Relaxed structures from a DFT study of the reaction CH2* → CH* + H* (decomposition of an adsorbed fragment; the group's H moves to a surface Si atom that is bonded to its site) bridging neighbouring atoms of two dimers in one row (Si and Si) on otherwise clean Si(001)-2×1

They can include metastable forms and reference structures, such as a clean host or a free molecule. Learned potentials proposed many of the starting structures, and made any amorphous part.

A slab (CH34Si112), relaxed in r2SCAN+rVV10 with the first 64 atoms held:
147
Lattice="15.3748 0 0 0 15.3748 0 0 0 25" pbc="T T F"
H 1.922 0.789 6
H 5.766 0.789 6
H 9.609 0.789 6
H 13.453 0.789 6
H 1.922 3.055 6
H 5.766 3.055 6
H 9.609 3.055 6
H 13.453 3.055 6
H 1.922 4.633 6
H 5.766 4.633 6
H 9.609 4.633 6
H 13.453 4.633 6
H 1.922 6.899 6
H 5.766 6.899 6
H 9.609 6.899 6
H 13.453 6.899 6
H 1.922 8.476 6
H 5.766 8.476 6
H 9.609 8.476 6
H 13.453 8.476 6
H 1.922 10.742 6
H 5.766 10.742 6
H 9.609 10.742 6
H 13.453 10.742 6
H 1.922 12.32 6
H 5.766 12.32 6
H 9.609 12.32 6
H 13.453 12.32 6
H 1.922 14.586 6
H 5.766 14.586 6
H 9.609 14.586 6
H 13.453 14.586 6
Si 1.922 1.922 6.968
Si 5.766 1.922 6.968
Si 9.609 1.922 6.968
Si 13.453 1.922 6.968
Si 1.922 5.766 6.968
Si 5.766 5.766 6.968
Si 9.609 5.766 6.968
Si 13.453 5.766 6.968
Si 1.922 9.609 6.968
Si 5.766 9.609 6.968
Si 9.609 9.609 6.968
Si 13.453 9.609 6.968
Si 1.922 13.453 6.968
Si 5.766 13.453 6.968
Si 9.609 13.453 6.968
Si 13.453 13.453 6.968
Si 0 1.922 8.327
Si 3.844 1.922 8.327
Si 7.687 1.922 8.327
Si 11.531 1.922 8.327
Si 0 5.766 8.327
Si 3.844 5.766 8.327
Si 7.687 5.766 8.327
Si 11.531 5.766 8.327
Si 0 9.609 8.327
Si 3.844 9.609 8.327
Si 7.687 9.609 8.327
Si 11.531 9.609 8.327
Si 0 13.453 8.327
Si 3.844 13.453 8.327
Si 7.687 13.453 8.327
Si 11.531 13.453 8.327
Si 3.897 -0.001 9.692
Si 15.362 0.002 9.685
Si 7.628 3.847 9.692
Si 11.538 3.848 9.704
Si 15.318 3.844 9.68
Si 3.872 3.85 9.692
Si 0.003 7.683 9.675
Si 3.878 7.679 9.66
Si 7.674 7.691 9.687
Si 11.617 7.684 9.671
Si 3.824 11.542 9.662
Si 7.624 11.528 9.681
Si 11.562 11.536 9.679
Si 15.321 11.535 9.673
Si 7.659 15.364 9.701
Si 11.576 15.364 9.706
Si 1.9 3.847 10.936
Si 9.667 7.648 10.925
Si 9.595 11.507 10.931
Si 9.566 3.853 10.983
Si 1.951 7.698 10.957
Si 1.882 11.539 10.954
Si 9.615 15.337 10.994
Si 1.944 15.368 10.959
Si 13.483 0.008 11.14
Si 13.432 3.845 11.141
Si 5.757 7.667 11.09
Si 13.509 7.672 11.119
Si 13.443 11.539 11.127
Si 5.7 11.568 11.084
Si 5.787 0.002 11.164
Si 5.754 3.871 11.165
Si 9.735 9.575 12.233
Si 1.919 1.931 12.263
Si 9.583 1.907 12.294
Si 1.928 5.764 12.263
Si 9.591 5.785 12.327
Si 1.939 9.616 12.275
Si 9.566 13.369 12.34
Si 1.921 13.455 12.285
Si 5.584 9.62 12.402
Si 13.481 5.765 12.547
Si 13.559 9.602 12.497
Si 13.508 13.461 12.54
Si 5.749 1.941 12.561
Si 13.469 1.926 12.556
Si 5.776 5.811 12.583
Si 5.685 13.435 12.567
Si 7.693 9.69 13.365
Si 3.723 1.822 13.807
Si 11.421 1.852 13.789
Si 0.122 2.028 13.809
Si 7.767 2.078 13.83
Si 0.13 5.666 13.808
Si 3.735 5.889 13.807
Si 11.458 5.896 13.798
Si 11.573 9.446 13.758
Si 3.683 9.589 13.83
Si 0.149 9.745 13.825
Si 0.127 13.317 13.837
Si 3.672 13.485 13.826
Si 11.482 13.559 13.797
Si 7.807 5.897 13.881
Si 7.695 13.312 13.863
Si 2.857 3.857 14.541
Si 10.543 3.893 14.537
Si 1.013 7.705 14.524
Si 10.829 11.474 14.531
Si 0.997 15.359 14.527
Si 8.612 0.008 14.586
Si 8.743 7.955 14.844
Si 8.534 11.314 14.92
Si 3.06 11.539 15.016
Si 10.852 0.006 15.173
Si 8.332 3.95 15.221
Si 3.233 7.713 15.235
Si 3.215 15.362 15.228
Si 0.634 3.848 15.266
Si 11.058 7.716 15.287
C 7.882 9.57 15.299
Si 0.628 11.527 15.337
H 6.89 9.504 15.752
H 3.729 11.529 16.354

A slab (CH37Si112, net moment 1 μB), relaxed in r2SCAN+rVV10 with the first 64 atoms held:
150
Lattice="15.3748 0 0 0 15.3748 0 0 0 25" pbc="T T F"
H 1.922 0.789 6
H 5.766 0.789 6
H 9.609 0.789 6
H 13.453 0.789 6
H 1.922 3.055 6
H 5.766 3.055 6
H 9.609 3.055 6
H 13.453 3.055 6
H 1.922 4.633 6
H 5.766 4.633 6
H 9.609 4.633 6
H 13.453 4.633 6
H 1.922 6.899 6
H 5.766 6.899 6
H 9.609 6.899 6
H 13.453 6.899 6
H 1.922 8.476 6
H 5.766 8.476 6
H 9.609 8.476 6
H 13.453 8.476 6
H 1.922 10.742 6
H 5.766 10.742 6
H 9.609 10.742 6
H 13.453 10.742 6
H 1.922 12.32 6
H 5.766 12.32 6
H 9.609 12.32 6
H 13.453 12.32 6
H 1.922 14.586 6
H 5.766 14.586 6
H 9.609 14.586 6
H 13.453 14.586 6
Si 1.922 1.922 6.968
Si 5.766 1.922 6.968
Si 9.609 1.922 6.968
Si 13.453 1.922 6.968
Si 1.922 5.766 6.968
Si 5.766 5.766 6.968
Si 9.609 5.766 6.968
Si 13.453 5.766 6.968
Si 1.922 9.609 6.968
Si 5.766 9.609 6.968
Si 9.609 9.609 6.968
Si 13.453 9.609 6.968
Si 1.922 13.453 6.968
Si 5.766 13.453 6.968
Si 9.609 13.453 6.968
Si 13.453 13.453 6.968
Si 0 1.922 8.327
Si 3.844 1.922 8.327
Si 7.687 1.922 8.327
Si 11.531 1.922 8.327
Si 0 5.766 8.327
Si 3.844 5.766 8.327
Si 7.687 5.766 8.327
Si 11.531 5.766 8.327
Si 0 9.609 8.327
Si 3.844 9.609 8.327
Si 7.687 9.609 8.327
Si 11.531 9.609 8.327
Si 0 13.453 8.327
Si 3.844 13.453 8.327
Si 7.687 13.453 8.327
Si 11.531 13.453 8.327
Si 15.343 0.002 9.692
Si 3.873 3.847 9.7
Si 7.648 3.848 9.705
Si 15.312 3.842 9.682
Si 11.528 3.851 9.711
Si 3.875 7.678 9.661
Si 7.668 7.69 9.673
Si 11.592 7.682 9.67
Si 15.363 7.683 9.675
Si 3.858 11.54 9.655
Si 7.651 11.528 9.678
Si 11.572 11.536 9.666
Si 15.332 11.535 9.665
Si 3.899 15.371 9.695
Si 7.67 15.372 9.699
Si 11.55 15.368 9.712
Si 1.891 3.841 10.944
Si 9.638 7.675 10.927
Si 1.908 11.54 10.922
Si 9.621 11.547 10.931
Si 1.936 0.001 10.954
Si 9.576 3.862 11.028
Si 1.941 7.686 10.953
Si 9.597 15.357 11.023
Si 13.459 0.011 11.147
Si 13.429 3.829 11.142
Si 5.758 7.649 11.082
Si 13.487 7.665 11.112
Si 5.732 11.564 11.086
Si 13.457 11.553 11.108
Si 5.761 3.847 11.169
Si 5.795 15.372 11.157
Si 1.974 9.625 12.242
Si 9.765 9.611 12.196
Si 1.919 1.926 12.283
Si 9.589 1.921 12.347
Si 1.926 5.761 12.277
Si 9.581 5.824 12.332
Si 1.945 13.445 12.258
Si 9.594 13.403 12.334
Si 5.644 9.603 12.388
Si 13.475 5.756 12.536
Si 13.53 9.61 12.461
Si 13.428 13.455 12.538
Si 5.778 1.916 12.574
Si 13.432 1.924 12.579
Si 5.78 5.79 12.573
Si 5.75 13.434 12.561
Si 7.753 9.603 13.368
Si 0.145 9.644 13.741
Si 11.547 9.614 13.718
Si 3.743 1.82 13.809
Si 11.408 1.824 13.849
Si 0.098 2.037 13.816
Si 0.112 5.637 13.819
Si 11.451 5.783 13.772
Si 3.744 5.862 13.803
Si 3.727 9.551 13.797
Si 0.1 13.414 13.752
Si 3.715 13.509 13.79
Si 11.41 13.511 13.812
Si 7.782 1.998 13.861
Si 7.788 5.822 13.892
Si 7.753 13.312 13.867
Si 1.028 0.03 14.536
Si 1.05 7.643 14.526
Si 2.865 3.839 14.559
Si 10.563 3.833 14.672
Si 8.63 15.342 14.682
Si 8.559 7.905 14.875
Si 8.59 11.279 14.893
Si 10.958 11.504 14.949
Si 10.93 7.737 14.959
Si 0.794 11.53 14.997
Si 3.197 11.533 14.968
Si 8.309 3.9 15.236
Si 3.262 7.698 15.231
Si 10.899 15.337 15.243
Si 3.241 15.355 15.228
Si 0.635 3.836 15.281
C 7.85 9.598 15.341
H 6.82 9.601 15.707
H 11.396 7.781 16.375
H 11.414 11.433 16.37
H 0.223 11.509 16.374
H 3.707 11.523 16.372

A slab (CH34Si112), relaxed in r2SCAN+rVV10 with the first 64 atoms held:
147
Lattice="15.3748 0 0 0 15.3748 0 0 0 25" pbc="T T F"
H 1.922 0.789 6
H 5.766 0.789 6
H 9.609 0.789 6
H 13.453 0.789 6
H 1.922 3.055 6
H 5.766 3.055 6
H 9.609 3.055 6
H 13.453 3.055 6
H 1.922 4.633 6
H 5.766 4.633 6
H 9.609 4.633 6
H 13.453 4.633 6
H 1.922 6.899 6
H 5.766 6.899 6
H 9.609 6.899 6
H 13.453 6.899 6
H 1.922 8.476 6
H 5.766 8.476 6
H 9.609 8.476 6
H 13.453 8.476 6
H 1.922 10.742 6
H 5.766 10.742 6
H 9.609 10.742 6
H 13.453 10.742 6
H 1.922 12.32 6
H 5.766 12.32 6
H 9.609 12.32 6
H 13.453 12.32 6
H 1.922 14.586 6
H 5.766 14.586 6
H 9.609 14.586 6
H 13.453 14.586 6
Si 1.922 1.922 6.968
Si 5.766 1.922 6.968
Si 9.609 1.922 6.968
Si 13.453 1.922 6.968
Si 1.922 5.766 6.968
Si 5.766 5.766 6.968
Si 9.609 5.766 6.968
Si 13.453 5.766 6.968
Si 1.922 9.609 6.968
Si 5.766 9.609 6.968
Si 9.609 9.609 6.968
Si 13.453 9.609 6.968
Si 1.922 13.453 6.968
Si 5.766 13.453 6.968
Si 9.609 13.453 6.968
Si 13.453 13.453 6.968
Si 0 1.922 8.327
Si 3.844 1.922 8.327
Si 7.687 1.922 8.327
Si 11.531 1.922 8.327
Si 0 5.766 8.327
Si 3.844 5.766 8.327
Si 7.687 5.766 8.327
Si 11.531 5.766 8.327
Si 0 9.609 8.327
Si 3.844 9.609 8.327
Si 7.687 9.609 8.327
Si 11.531 9.609 8.327
Si 0 13.453 8.327
Si 3.844 13.453 8.327
Si 7.687 13.453 8.327
Si 11.531 13.453 8.327
Si 15.352 0.001 9.687
Si 3.875 3.85 9.701
Si 7.635 3.849 9.694
Si 15.311 3.844 9.682
Si 11.53 3.85 9.703
Si 3.882 7.678 9.662
Si 7.678 7.687 9.68
Si 11.599 7.681 9.669
Si 15.365 7.683 9.678
Si 3.848 11.541 9.66
Si 7.647 11.529 9.683
Si 11.56 11.537 9.674
Si 15.32 11.534 9.673
Si 3.905 15.371 9.696
Si 7.666 15.37 9.693
Si 11.558 15.367 9.704
Si 1.892 3.846 10.94
Si 9.654 7.664 10.932
Si 1.897 11.536 10.934
Si 9.611 11.523 10.948
Si 1.942 0 10.954
Si 9.566 3.871 10.994
Si 1.947 7.687 10.952
Si 9.602 15.348 11.001
Si 13.467 0.011 11.135
Si 13.425 3.845 11.142
Si 5.765 7.653 11.085
Si 13.49 7.668 11.117
Si 13.441 11.535 11.123
Si 5.725 11.563 11.087
Si 5.801 0.002 11.161
Si 5.762 3.867 11.172
Si 9.767 9.586 12.228
Si 1.92 1.929 12.274
Si 9.588 1.924 12.29
Si 1.927 5.762 12.277
Si 9.59 5.802 12.337
Si 1.966 9.621 12.258
Si 1.952 13.445 12.268
Si 9.592 13.399 12.34
Si 5.644 9.604 12.391
Si 13.481 9.596 12.493
Si 13.436 13.46 12.529
Si 5.778 1.934 12.568
Si 13.447 1.926 12.557
Si 5.802 5.805 12.595
Si 13.454 5.764 12.552
Si 5.753 13.435 12.564
Si 7.745 9.618 13.37
Si 0.114 9.635 13.749
Si 3.742 1.829 13.803
Si 11.409 1.85 13.8
Si 0.103 2.039 13.812
Si 7.795 2.057 13.841
Si 0.107 5.648 13.812
Si 3.751 5.874 13.806
Si 11.444 5.907 13.82
Si 3.73 9.547 13.799
Si 11.514 9.485 13.787
Si 0.093 13.419 13.762
Si 3.724 13.515 13.798
Si 11.429 13.513 13.812
Si 7.823 5.884 13.915
Si 7.75 13.283 13.889
Si 1.033 0.033 14.536
Si 2.856 3.852 14.546
Si 10.553 3.893 14.55
Si 1.045 7.649 14.536
Si 8.656 15.362 14.59
Si 8.76 7.934 14.879
Si 8.632 11.272 14.896
Si 0.814 11.525 14.942
Si 10.96 11.477 14.861
Si 3.211 11.533 14.968
Si 8.343 3.929 15.234
Si 3.261 7.702 15.241
Si 3.249 15.365 15.23
Si 10.881 15.372 15.181
Si 0.629 3.845 15.272
Si 11.072 7.725 15.308
C 7.913 9.574 15.311
H 6.915 9.528 15.752
H 3.709 11.523 16.375
